Computed properties of BaSrBeAs2 (Cm)

This crystal was modelled from Sr2BeP2 (Cmc21; itself a constructed crystal) by replacing P by As, then replacing 50% of the Sr by Ba in an ordered pattern.

Structure relaxed by r2SCAN in a DFT program. Relaxed separately: PBEsol, the machine-learned potential PET-MAD-S 1.6 and the hybrid HSEsol.

Computing times, on virtual CPUs of a shared AMD EPYC server
Method | k-points | One run
r2SCAN | 7×4×7 | 3.1 min on 1 CPU
PBEsol | 7×4×7 | 1.7 min on 1 CPU
r2SCAN+SOC | 7×4×7 | 3.3 min on 4 CPUs
HSE06 | 7×4×7 | 3 min on 8 CPUs
HSEsol | 7×4×7 | 2.5 min on 8 CPUs
PET-MAD-S 1.6 | n/a | under 1 s on 1 CPU
One run is the wall time to compute the 10-atom cell from scratch, at fixed geometry with those k-points, plus any analysis of its bands, orbitals and charges, which differs between methods.

HSEsol tends to make a metal's bands too wide and its moments too large, so a GGA is often nearer to measurement. HSEsol is HSE06's screened hybrid on PBEsol in place of PBE. The density of states is a broadened average over interpolated bands, and can be 20% or more from the value at the Fermi level itself.

data_BaSrBeAs2
_symmetry_space_group_name_H-M 'Cm'
_symmetry_Int_Tables_number 8
_cell_length_a 17.927
_cell_length_b 4.165
_cell_length_c 7.726
_cell_angle_alpha 90
_cell_angle_beta 92.93
_cell_angle_gamma 90
loop_
_atom_site_label
_atom_site_fract_x
_atom_site_fract_y
_atom_site_fract_z
Be1 0.6245 0 0.5748
Be2 0.3794 0 0.0727
As1 0.8469 0 0.1922
As2 0.1543 0 0.712
As3 0.5787 0 0.3
As4 0.4171 0 0.8053
Ba1 0.9726 0 0.5043
Sr1 0.0231 0 0.0046
Sr2 0.7869 0 0.8097
Ba2 0.2165 0 0.305

At 0 K, r2SCAN finds no imaginary vibration at the zone centre. Its r2SCAN energy of mixing from Sr2BeAs2 and Ba2BeAs2 in the Cmc21 structure is +11 meV/atom.

Property | Method and value
Volume per atom (Å³) | r2SCAN gives 28.81, PBEsol gives 27.62, PET-MAD-S 1.6 gives 28.81, HSEsol gives 27.86
Bulk modulus (GPa) | PET-MAD-S 1.6 gives 40
Density of states within 0.4 eV of E_F (states/eV per atom) | r2SCAN gives 0.09, PBEsol gives 0.14

It has no band gap in r2SCAN.